Relaxed crystal structures

SrBi2O(BO3)2 (P63/m), relaxed in r2SCAN:
{"group": "P6_3/m", "cell": {"a": 9.17, "c": 12.875}, "sites": [["Sr", "6h", 0.047, 0.3715, 0.25], ["Bi", "12i", 0.0313, 0.345, 0.589], ["B", "4e", 0, 0, 0.1171], ["B", "4f", "1/3", "2/3", 0.0812], ["B", "4f", "1/3", "2/3", 0.634], ["O", "6h", 0.0377, 0.6622, 0.25], ["O", "12i", 0.0343, 0.8703, 0.6165], ["O", "12i", 0.1769, 0.5217, 0.0819], ["O", "12i", 0.204, 0.7004, 0.632]]}

Sm3BiO6 (R-3), relaxed in r2SCAN:
{"group": "R-3", "cell": {"a": 9.92, "c": 11.669}, "sites": [["Sm", "18f", 0.0386, 0.265, 0.2097], ["Bi", "3a", 0, 0, 0], ["Bi", "3b", 0, 0, 0.5], ["O", "18f", 0.0249, 0.2229, 0.4034], ["O", "18f", 0.0282, 0.188, 0.8657]]}

Sm3BiO6 (Ia-3), relaxed in r2SCAN:
{"group": "Ia-3", "cell": {"a": 10.975}, "sites": [["Bi", "8b", 0.25, 0.25, 0.25], ["Sm", "24d", 0.9685, 0, 0.25], ["O", "48e", 0.3925, 0.1487, 0.3801]]}
